Relaxed structures from a DFT study of these cases:
- an N dangling bond (backed by two Si) with added H near the interface of nitrided SiO2 on Si(001)
- an N dangling bond (backed by two Si) near the interface of nitrided SiO2 on Si(001)

They can include metastable forms and reference structures, such as a clean host or a free molecule. Learned potentials proposed many of the starting structures, and made any amorphous part.

A periodic cell (H6N9O79Si169, charge +1), relaxed in r2SCAN:
263
Lattice="12.1738 0 0 0 12.1738 0 0.1774 0.0424 29.7856" pbc="T T T"
O 0.735 5.775 0.155
O 4.848 9.864 0.152
O 7.212 2.583 0.281
Si 10.696 11.736 0.346
Si 1.618 0.294 0.37
Si 8.758 3.052 0.553
O 1.313 3.4 0.609
Si 4.035 5.394 0.558
Si 10.771 7.885 0.605
Si 6.352 10.372 0.609
Si 5.785 1.904 0.664
Si 8.482 7.007 0.717
Si 3.422 9.276 0.753
Si 0.065 6.345 1.585
Si 9.789 1.271 1.739
Si 1.421 2.219 1.742
Si 10.945 9.884 1.81
Si 4.854 3.663 1.893
Si 8.603 4.972 1.874
Si 3.764 7.291 1.899
Si 7.345 8.651 1.901
Si 6.106 0.037 2.009
Si 2.419 10.943 1.971
Si 11.647 1.851 3.097
Si 10.546 5.442 3.096
Si 1.836 6.762 3.139
Si 8.028 0.622 3.225
Si 6.736 4.326 3.194
Si 9.163 9.291 3.245
Si 3.081 2.978 3.252
Si 5.564 7.924 3.256
Si 0.593 10.309 3.252
Si 4.241 11.647 3.307
Si 9.85 7.333 4.45
Si 0.034 0.035 4.533
Si 7.376 2.48 4.537
Si 11.052 3.652 4.526
Si 2.429 4.887 4.494
Si 6.149 6.104 4.606
Si 1.25 8.515 4.597
Si 4.897 9.765 4.579
Si 3.698 1.253 4.693
Si 8.577 11.031 4.665
Si 9.205 3.082 5.896
Si 0.658 4.281 5.918
Si 4.269 5.491 5.889
Si 8.024 6.723 5.877
Si 11.597 7.923 5.925
Si 3.085 9.139 5.938
Si 6.722 10.384 5.948
Si 1.834 0.626 5.959
Si 5.572 1.866 5.955
Si 10.428 11.618 5.965
Si 6.137 0.028 7.314
Si 9.799 1.27 7.293
Si 1.256 2.473 7.299
Si 4.913 3.693 7.285
Si 8.6 4.91 7.27
Si 12.216 6.105 7.284
Si 3.689 7.305 7.285
Si 7.369 8.535 7.263
Si 11.015 9.757 7.293
Si 2.468 10.963 7.294
Si 7.979 0.631 8.646
Si 6.75 4.315 8.63
Si 5.533 7.916 8.627
Si 9.178 9.153 8.643
Si 4.296 11.583 8.648
Si 11.613 1.871 8.664
Si 3.088 3.072 8.653
Si 10.405 5.517 8.657
Si 1.866 6.71 8.656
Si 0.664 10.341 8.665
Si 12.229 0.015 9.987
Si 3.677 1.234 9.997
Si 7.362 2.47 9.971
Si 11.025 3.705 10.015
Si 2.5 4.903 10.032
Si 6.145 6.123 10.029
Si 9.782 7.337 10.027
Si 1.255 8.517 10.042
Si 4.896 9.737 9.994
Si 8.571 10.971 10.007
Si 5.522 1.855 11.304
Si 9.187 3.094 11.332
Si 6.724 10.347 11.339
Si 10.417 11.571 11.343
Si 1.864 0.606 11.372
Si 0.677 4.287 11.389
Si 4.32 5.541 11.412
Si 7.967 6.722 11.405
Si 11.595 7.934 11.413
Si 3.08 9.129 11.399
Si 9.833 1.26 12.632
Si 6.073 12.185 12.642
Si 1.305 2.444 12.724
Si 4.976 3.674 12.689
Si 8.58 4.873 12.752
Si 12.21 6.094 12.762
Si 3.703 7.359 12.833
Si 7.333 8.554 12.753
Si 10.991 9.78 12.77
Si 2.416 10.942 12.757
Si 7.951 0.661 13.86
Si 3.181 3.052 14.032
Si 4.26 11.561 14.049
Si 11.644 1.814 14.054
Si 6.762 4.25 14.117
Si 10.41 5.416 14.131
Si 9.152 9.183 14.105
Si 1.821 6.733 14.152
Si 5.559 7.978 14.204
Si 0.606 10.358 14.205
Si 8.516 11.13 15.313
Si 3.746 1.225 15.402
Si 7.4 2.36 15.367
Si 2.514 4.842 15.377
Si 9.779 7.287 15.38
Si 12.184 0.051 15.548
Si 11.036 3.568 15.501
Si 6.151 6.044 15.503
Si 1.172 8.521 15.605
Si 4.951 9.883 15.559
Si 5.75 1.282 16.637
Si 9.356 2.411 16.677
Si 0.872 3.869 16.719
Si 4.16 5.82 16.737
Si 7.92 6.967 16.725
Si 6.608 11.222 16.706
Si 10.101 12.178 16.696
Si 1.858 0.92 16.77
Si 3.179 8.889 16.81
Si 11.369 8.062 16.892
O 7.239 8.482 17.028
H 10.782 9.43 16.97
O 3.705 7.36 17.064
O 1.384 2.41 17.306
H 5.58 1.839 18.006
O 0.717 4.897 17.978
O 9.008 3.205 18.12
O 2.316 12.165 18.062
O 4.218 5.158 18.237
N 9.944 11.339 18.25
O 0.405 10.478 18.386
N 7.168 10.794 18.375
Si 7.036 9.089 18.531
N 3 9.489 18.466
Si 1.937 10.788 18.828
Si 8.399 6.674 19.019
O 5.564 8.713 19.057
Si 8.46 11.652 19.109
Si 11.182 7.455 19.244
Si 11.182 10.579 19.203
O 8.179 1.079 19.317
O 8.129 8.268 19.429
Si 8.364 2.683 19.512
Si 0.827 5.214 19.555
O 7.128 5.834 19.55
Si 4.061 8.713 19.607
Si 3.793 5.575 19.748
N 9.936 6.193 19.681
O 0.412 6.781 19.76
O 6.888 3.272 19.895
O 3.691 7.18 19.974
O 2.326 4.965 20.104
N 10.974 9.018 20.054
O 11.868 4.324 20.3
O 11.328 11.704 20.392
Si 6.531 4.72 20.543
O 1.919 10.983 20.455
O 8.754 11.13 20.627
Si 10.35 4.785 20.7
O 4.933 4.91 20.697
N 9.375 3.285 20.806
O 4.033 9.594 20.995
Si 10.079 11.668 21.428
Si 2.945 10.597 21.619
Si 10.827 9.041 21.79
O 7.329 4.97 21.939
O 9.797 0.883 22.111
O 10.474 5.322 22.25
O 3.532 11.996 22.222
Si 9.288 2.391 22.312
O 9.612 8.137 22.341
O 10.508 10.503 22.442
O 12.237 8.61 22.5
O 7.814 2.221 23.041
O 2.343 9.884 22.98
O 5.869 0.405 23.219
O 10.347 2.995 23.36
Si 7.066 5.67 23.368
Si 4.304 0.376 23.499
Si 10.98 4.467 23.531
O 5.461 5.609 23.463
O 7.486 7.232 23.483
O 0.42 4.397 23.578
Si 1.02 9.169 23.66
Si 8.803 8.153 23.753
O 2.897 5.26 23.978
Si 7.024 1.228 24.054
H 3.244 10.637 24.133
O 3.854 1.739 24.211
O 8.434 9.651 24.3
O 7.793 4.805 24.532
O 7.969 0.087 24.625
Si 4.372 5.465 24.609
O 1.49 7.954 24.609
O 0.419 10.31 24.609
O 3.875 11.258 24.636
Si 1.568 4.641 24.674
H 9.627 7.503 24.763
O 10.385 5.033 24.921
O 10.325 11.442 25.11
Si 8.774 10.982 25.177
O 6.187 1.97 25.266
O 4.68 4.108 25.443
Si 4.644 2.497 25.475
O 1.903 3.316 25.532
O 4.497 6.807 25.511
Si 8.976 4.652 25.64
O 1.058 5.659 25.794
O 5.306 9.411 25.834
Si 11.695 10.944 25.788
Si 0.914 7.229 25.949
O 9.032 3.152 26.248
O 11.53 7.503 26.204
Si 4.29 10.611 26.192
Si 5.274 7.871 26.45
O 0.394 12.093 26.503
O 6.774 7.427 26.744
O 8.384 10.743 26.723
O 8.713 5.675 26.843
O 2.929 9.978 26.757
N 3.773 2.12 26.923
O 11.311 9.91 26.958
Si 2.272 2.995 27.081
O 4.795 11.839 27.082
O 1.744 7.699 27.24
O 9.249 8.215 27.259
Si 10.844 8.424 27.342
O 10.795 1.499 27.454
Si 8.163 7.041 27.475
Si 9.388 2.272 27.577
O 1.149 2.069 27.736
Si 12.246 0.882 27.776
N 8.233 1.046 27.835
H 7.268 1.353 27.836
O 4.339 7.995 27.767
Si 2.866 8.685 27.781
Si 4.187 0.888 28.039
O 2.313 4.316 28.032
Si 8.443 11.55 28.132
O 9.532 3.315 28.825
O 11.381 8.069 28.805
O 2.935 0.396 28.931
O 9.857 11.33 28.91
O 5.363 1.43 28.994
O 7.914 6.83 29.04
O 7.266 10.869 29.01
H 5.111 5.643 29.175
N 0.209 0.132 29.346
O 2.552 9.139 29.273
Si 2.088 4.726 29.612

A periodic cell (H6N9O79Si169, charge +1), relaxed in r2SCAN:
263
Lattice="12.1738 0 0 0 12.1738 0 0.1774 0.0424 29.7856" pbc="T T T"
O 0.754 5.775 0.11
O 4.848 9.852 0.152
O 7.243 2.59 0.259
Si 1.622 0.293 0.386
Si 10.694 11.699 0.351
Si 8.798 3.023 0.538
Si 4.029 5.377 0.544
O 1.261 3.407 0.639
Si 10.75 7.862 0.587
Si 6.357 10.358 0.605
Si 5.811 1.931 0.669
Si 8.469 6.985 0.726
Si 3.419 9.298 0.768
Si 0.071 6.333 1.547
Si 9.798 1.244 1.742
Si 1.413 2.214 1.755
Si 10.946 9.854 1.808
Si 4.872 3.671 1.9
Si 8.623 4.946 1.863
Si 3.751 7.285 1.873
Si 7.343 8.64 1.904
Si 6.115 0.039 1.99
Si 2.425 10.956 1.996
Si 11.649 1.831 3.106
Si 10.562 5.432 3.08
Si 1.831 6.753 3.118
Si 8.032 0.61 3.222
Si 3.091 2.973 3.245
Si 6.756 4.322 3.193
Si 5.554 7.917 3.242
Si 9.164 9.277 3.246
Si 0.592 10.297 3.252
Si 4.26 11.653 3.309
Si 9.858 7.32 4.441
Si 0.036 0.021 4.538
Si 7.383 2.472 4.533
Si 11.059 3.646 4.519
Si 2.433 4.884 4.481
Si 6.154 6.103 4.596
Si 1.255 8.502 4.588
Si 4.902 9.76 4.571
Si 3.706 1.254 4.692
Si 8.582 11.021 4.662
Si 9.211 3.079 5.889
Si 0.665 4.277 5.909
Si 4.274 5.488 5.877
Si 8.029 6.722 5.868
Si 11.602 7.916 5.917
Si 3.089 9.135 5.928
Si 6.727 10.377 5.943
Si 1.841 0.621 5.954
Si 5.579 1.865 5.953
Si 10.43 11.611 5.965
Si 6.143 0.024 7.307
Si 9.805 1.269 7.288
Si 1.263 2.47 7.292
Si 4.919 3.694 7.278
Si 8.603 4.908 7.261
Si 0.049 6.101 7.276
Si 3.696 7.302 7.274
Si 7.378 8.532 7.257
Si 11.021 9.75 7.287
Si 2.475 10.958 7.287
Si 7.984 0.631 8.638
Si 3.094 3.073 8.645
Si 6.754 4.317 8.622
Si 10.41 5.516 8.646
Si 1.873 6.71 8.646
Si 5.54 7.915 8.617
Si 9.185 9.151 8.638
Si 4.302 11.582 8.641
Si 11.62 1.872 8.656
Si 0.671 10.34 8.658
Si 0.062 0.016 9.978
Si 3.685 1.235 9.988
Si 7.367 2.472 9.962
Si 11.03 3.707 10.004
Si 2.507 4.905 10.023
Si 6.153 6.126 10.021
Si 9.79 7.336 10.019
Si 1.263 8.516 10.034
Si 4.904 9.737 9.986
Si 8.579 10.972 9.997
Si 5.528 1.86 11.296
Si 9.192 3.099 11.319
Si 6.732 10.35 11.329
Si 10.424 11.574 11.334
Si 1.871 0.61 11.362
Si 0.682 4.292 11.378
Si 4.327 5.547 11.402
Si 7.974 6.726 11.397
Si 11.602 7.936 11.403
Si 3.087 9.131 11.39
Si 9.839 1.266 12.618
Si 6.082 12.19 12.63
Si 1.311 2.45 12.711
Si 4.984 3.683 12.678
Si 8.587 4.878 12.741
Si 7.341 8.559 12.743
Si 2.424 10.946 12.745
Si 12.219 6.099 12.753
Si 3.712 7.363 12.826
Si 10.998 9.783 12.758
Si 7.959 0.669 13.849
Si 11.648 1.824 14.038
Si 3.186 3.065 14.017
Si 4.27 11.566 14.035
Si 6.77 4.259 14.108
Si 10.417 5.424 14.12
Si 1.829 6.739 14.144
Si 9.159 9.191 14.096
Si 5.568 7.986 14.195
Si 0.612 10.364 14.19
Si 8.525 11.141 15.302
Si 3.756 1.237 15.377
Si 7.407 2.369 15.357
Si 2.52 4.85 15.373
Si 9.786 7.295 15.37
Si 12.187 0.06 15.526
Si 11.043 3.577 15.487
Si 6.162 6.053 15.495
Si 4.961 9.892 15.549
Si 1.183 8.531 15.592
Si 5.753 1.295 16.623
Si 1.866 0.928 16.734
Si 9.363 2.425 16.667
Si 0.875 3.876 16.713
Si 4.171 5.827 16.728
Si 7.929 6.98 16.72
Si 6.617 11.237 16.694
Si 10.111 12.192 16.685
Si 3.189 8.897 16.8
Si 11.378 8.078 16.873
H 10.789 9.445 16.945
O 3.712 7.366 17.038
O 7.251 8.498 17.013
O 1.39 2.413 17.283
H 5.58 1.855 17.99
O 0.708 4.885 17.983
O 2.336 12.164 18.004
O 9.021 3.227 18.107
O 4.234 5.174 18.23
N 9.959 11.361 18.24
N 3.011 9.497 18.445
O 0.416 10.49 18.366
N 7.183 10.814 18.36
Si 7.044 9.11 18.516
Si 1.955 10.805 18.804
Si 8.411 6.697 19.016
O 5.573 8.732 19.036
Si 8.473 11.677 19.097
Si 11.197 7.473 19.223
Si 11.2 10.595 19.19
O 8.193 1.104 19.302
O 8.142 8.292 19.411
Si 8.379 2.708 19.504
Si 0.839 5.234 19.553
O 7.145 5.86 19.563
Si 4.073 8.745 19.604
Si 3.807 5.601 19.74
N 9.951 6.216 19.673
O 0.431 6.806 19.729
O 6.905 3.3 19.887
O 3.708 7.205 19.959
N 10.97 9.032 20.031
O 2.34 4.989 20.093
O 11.886 4.367 20.332
O 1.952 11.039 20.407
O 11.347 11.713 20.383
Si 6.541 4.742 20.544
O 8.766 11.163 20.617
Si 10.358 4.816 20.706
O 4.944 4.935 20.692
N 9.392 3.309 20.798
O 4.047 9.633 20.974
Si 10.098 11.686 21.416
Si 2.908 10.583 21.62
Si 10.726 9.026 21.755
O 7.325 4.989 21.95
O 9.846 0.904 22.106
O 9.412 8.204 22.215
Si 9.312 2.405 22.302
O 10.449 5.361 22.26
O 3.456 11.954 22.29
O 10.498 10.502 22.423
O 12.023 8.465 22.567
O 2.161 9.722 22.763
O 7.842 2.225 23.02
O 5.84 0.492 23.089
O 10.36 3.025 23.355
Si 7.052 5.638 23.397
Si 4.289 0.365 23.518
Si 10.949 4.511 23.547
O 5.449 5.587 23.491
O 0.385 4.484 23.638
O 7.481 7.19 23.594
Si 0.933 9.096 23.578
Si 8.778 8.166 23.711
Si 6.991 1.226 23.978
O 2.888 5.22 23.977
O 3.851 1.816 24.119
O 8.411 9.648 24.302
O 7.755 4.723 24.539
O 7.914 0.067 24.579
Si 4.351 5.43 24.625
H 9.742 7.564 24.623
O 1.41 7.9 24.566
O 0.386 10.252 24.572
Si 1.566 4.642 24.71
O 4.09 11.466 24.749
O 10.327 5.049 24.939
O 10.304 11.478 25.094
O 6.176 1.949 25.227
Si 8.746 10.994 25.15
Si 4.628 2.471 25.419
O 1.863 3.287 25.533
O 4.658 4.091 25.486
O 4.433 6.783 25.527
Si 8.934 4.602 25.649
Si 11.645 10.874 25.733
O 1.167 5.662 25.886
Si 0.863 7.216 25.922
O 5.24 9.39 25.862
Si 4.414 10.739 26.112
O 9.063 3.103 26.249
O 11.47 7.379 26.209
Si 5.206 7.854 26.447
O 0.454 11.896 26.558
O 2.895 10.115 26.743
H 2.114 10.723 26.714
O 8.377 10.738 26.702
O 6.677 7.388 26.808
N 3.763 2.031 26.872
O 8.602 5.598 26.862
O 11.209 9.818 26.861
Si 2.273 2.919 27.058
O 1.618 7.877 27.194
O 9.172 8.138 27.21
Si 10.765 8.342 27.299
O 4.861 11.751 27.272
O 10.812 1.384 27.383
Si 8.086 6.979 27.487
Si 9.427 2.209 27.561
O 1.146 1.976 27.689
O 4.235 8.036 27.744
Si 12.255 0.788 27.77
N 8.248 1.014 27.845
H 7.289 1.336 27.819
Si 2.791 8.711 27.816
O 2.324 4.213 28.048
Si 4.209 0.88 28.062
Si 8.451 11.518 28.124
O 9.62 3.234 28.819
O 11.309 8.059 28.776
O 2.936 0.389 28.941
O 9.872 11.295 28.897
O 5.341 1.509 29.009
O 7.285 10.827 29.008
H 5.091 5.627 29.149
O 7.884 6.799 29.061
O 2.514 9.236 29.276
N 0.217 0.088 29.356
Si 2.084 4.686 29.606

A periodic cell (H6N9O79Si169, charge +1), relaxed in r2SCAN:
263
Lattice="12.1738 0 0 0 12.1738 0 0.1774 0.0424 29.7856" pbc="T T T"
O 4.944 9.857 0.109
O 0.783 5.682 0.224
Si 10.725 11.757 0.322
Si 1.683 0.291 0.435
O 7.171 2.545 0.352
O 1.4 3.299 0.545
Si 8.678 3.103 0.588
Si 4.074 5.373 0.562
Si 10.735 7.677 0.615
Si 5.735 1.878 0.704
Si 3.491 9.275 0.677
Si 6.402 10.38 0.691
Si 8.432 6.957 0.757
Si 0.093 6.246 1.643
Si 9.726 1.269 1.686
Si 10.936 9.789 1.66
Si 1.449 2.21 1.773
Si 4.838 3.648 1.93
Si 3.772 7.289 1.86
Si 7.331 8.617 1.935
Si 8.558 4.96 1.961
Si 2.46 10.885 1.961
Si 6.058 0.027 2.064
Si 11.632 1.814 3.054
Si 10.543 5.386 3.129
Si 1.862 6.751 3.144
Si 8.008 0.605 3.225
Si 9.193 9.254 3.204
Si 0.576 10.275 3.169
Si 3.072 2.985 3.292
Si 6.701 4.297 3.251
Si 5.54 7.904 3.27
Si 4.215 11.621 3.352
Si 9.867 7.307 4.445
Si 11.031 3.591 4.534
Si 2.432 4.889 4.521
Si 0.027 12.17 4.485
Si 7.371 2.453 4.563
Si 6.128 6.095 4.632
Si 1.234 8.507 4.571
Si 4.891 9.741 4.599
Si 8.598 10.999 4.633
Si 3.681 1.242 4.714
Si 1.811 0.6 5.948
Si 9.197 3.051 5.917
Si 0.647 4.254 5.913
Si 4.262 5.481 5.92
Si 8.026 6.711 5.87
Si 11.602 7.904 5.921
Si 3.066 9.127 5.934
Si 6.739 10.361 5.934
Si 10.435 11.594 5.944
Si 5.564 1.838 5.969
Si 9.805 1.238 7.293
Si 1.25 2.45 7.295
Si 4.916 3.674 7.294
Si 8.601 4.898 7.268
Si 12.211 6.082 7.278
Si 3.674 7.299 7.294
Si 7.378 8.521 7.26
Si 11.019 9.741 7.284
Si 2.461 10.948 7.291
Si 6.146 12.173 7.31
Si 7.984 0.61 8.644
Si 3.087 3.049 8.649
Si 6.753 4.304 8.63
Si 5.533 7.91 8.62
Si 9.184 9.141 8.639
Si 4.299 11.564 8.639
Si 11.613 1.854 8.663
Si 10.404 5.505 8.655
Si 1.858 6.69 8.658
Si 0.663 10.325 8.663
Si 3.687 1.216 9.991
Si 7.373 2.457 9.964
Si 11.027 3.693 10.008
Si 2.504 4.885 10.027
Si 6.148 6.117 10.023
Si 9.787 7.327 10.024
Si 1.253 8.502 10.04
Si 4.9 9.726 9.992
Si 8.577 10.956 10.005
Si 0.059 12.175 9.985
Si 5.533 1.844 11.297
Si 9.192 3.087 11.327
Si 6.73 10.337 11.336
Si 10.422 11.562 11.339
Si 1.873 0.591 11.364
Si 0.681 4.274 11.381
Si 4.325 5.533 11.404
Si 7.97 6.716 11.399
Si 11.596 7.924 11.411
Si 3.083 9.116 11.392
Si 9.841 1.254 12.624
Si 6.087 12.178 12.637
Si 1.313 2.431 12.711
Si 4.991 3.669 12.676
Si 8.589 4.869 12.745
Si 7.343 8.548 12.749
Si 12.221 6.084 12.751
Si 3.71 7.351 12.828
Si 10.997 9.773 12.764
Si 2.425 10.93 12.75
Si 7.965 0.656 13.858
Si 11.651 1.808 14.041
Si 3.192 3.047 14.009
Si 4.272 11.554 14.037
Si 6.773 4.248 14.112
Si 10.424 5.411 14.121
Si 1.826 6.728 14.145
Si 9.162 9.18 14.104
Si 5.568 7.976 14.196
Si 0.612 10.351 14.195
Si 8.533 11.129 15.315
Si 3.758 1.226 15.378
Si 7.413 2.358 15.362
Si 2.529 4.834 15.355
Si 9.809 7.285 15.37
Si 12.189 0.046 15.532
Si 11.051 3.564 15.487
Si 6.168 6.047 15.494
Si 1.177 8.52 15.597
Si 4.964 9.882 15.551
Si 5.755 1.285 16.625
Si 1.866 0.921 16.736
Si 9.375 2.407 16.668
Si 0.888 3.872 16.703
Si 4.171 5.817 16.717
Si 7.947 6.973 16.703
Si 6.62 11.229 16.698
Si 10.122 12.17 16.707
Si 3.186 8.888 16.792
Si 11.379 8.081 16.897
H 10.795 9.451 16.936
O 3.7 7.352 17.017
O 7.303 8.505 16.985
O 1.394 2.408 17.282
H 5.577 1.846 17.991
O 0.743 4.911 17.951
O 2.33 12.149 17.998
O 9.037 3.216 18.102
O 4.226 5.162 18.215
N 9.975 11.346 18.268
N 3.015 9.485 18.435
O 0.42 10.47 18.417
N 7.19 10.801 18.36
Si 7.061 9.095 18.494
Si 1.968 10.795 18.817
Si 8.412 6.681 18.997
O 5.579 8.691 18.957
Si 8.477 11.663 19.107
Si 11.203 10.578 19.241
O 8.199 1.092 19.286
Si 11.187 7.478 19.26
O 8.14 8.273 19.404
Si 8.388 2.693 19.494
Si 0.845 5.231 19.531
O 7.138 5.834 19.506
Si 4.098 8.732 19.576
Si 3.81 5.593 19.728
N 9.946 6.205 19.664
O 0.423 6.795 19.741
O 6.908 3.277 19.86
O 3.723 7.197 19.947
O 2.342 4.988 20.083
N 10.958 9.023 20.091
O 11.885 4.332 20.263
O 2.014 11.046 20.414
O 11.344 11.683 20.441
Si 6.546 4.723 20.505
O 8.752 11.162 20.632
Si 10.371 4.797 20.673
O 4.952 4.917 20.665
N 9.397 3.301 20.785
O 4.128 9.644 20.924
Si 10.075 11.678 21.453
Si 2.997 10.582 21.606
Si 10.732 9.04 21.833
O 7.361 4.979 21.891
O 9.838 0.915 22.104
O 10.514 5.351 22.214
Si 9.314 2.416 22.298
O 9.442 8.187 22.308
O 3.562 11.945 22.275
O 10.426 10.509 22.49
O 12.062 8.531 22.611
O 2.273 9.685 22.728
O 7.846 2.24 23.023
O 5.933 0.388 23.18
O 10.365 3.037 23.346
Si 7.045 5.633 23.327
O 5.455 5.469 23.415
Si 11.012 4.505 23.501
O 7.371 7.21 23.476
Si 4.359 0.306 23.557
O 0.447 4.416 23.58
Si 1.019 9.154 23.583
Si 8.661 8.16 23.73
Si 7.07 1.201 24.006
O 2.927 5.25 23.987
O 3.957 1.788 24.121
O 8.183 9.619 24.315
O 7.817 4.813 24.496
O 0.424 10.361 24.494
O 8.12 0.108 24.559
Si 4.407 5.412 24.607
O 1.487 7.952 24.57
Si 1.596 4.651 24.678
H 9.524 7.557 24.738
O 4.058 11.432 24.76
O 10.411 5.097 24.878
H 1.066 10.936 24.921
O 6.267 1.923 25.267
Si 8.513 10.884 25.251
Si 4.71 2.452 25.425
O 1.941 3.318 25.523
O 4.718 4.073 25.474
O 4.591 6.767 25.47
Si 9.005 4.727 25.592
O 10.092 10.957 25.648
O 1.097 5.67 25.807
O 5.306 9.401 25.831
Si 0.912 7.247 25.899
O 11.499 7.472 26.125
Si 4.314 10.655 26.135
O 9.078 3.244 26.245
Si 5.265 7.881 26.426
O 2.928 10.009 26.697
O 7.831 10.835 26.737
O 8.745 5.762 26.787
O 6.765 7.475 26.805
O 12.197 12.055 26.803
N 3.841 2.054 26.886
Si 11.007 10.998 26.944
Si 2.385 2.987 27.042
O 1.671 7.761 27.224
O 9.257 8.275 27.292
O 4.835 11.722 27.258
Si 10.871 8.155 27.43
Si 8.16 7.079 27.483
O 11.558 9.62 27.492
H 7.306 1.483 27.566
Si 9.378 2.454 27.622
O 10.863 1.847 27.707
O 1.271 2.036 27.682
O 4.278 7.958 27.712
Si 2.843 8.73 27.707
N 8.248 1.165 27.775
Si 12.241 1.061 27.928
Si 4.213 0.838 28.048
O 2.394 4.293 28.022
Si 8.313 11.668 28.042
O 10.01 11.445 28.342
O 11.251 7.438 28.806
O 9.339 3.512 28.856
O 2.942 0.423 28.971
O 5.351 1.431 29.028
O 7.95 6.794 29.046
H 5.177 5.6 29.197
O 2.594 9.19 29.223
O 7.569 10.985 29.281
N 0.224 0.246 29.457
Si 2.15 4.674 29.605
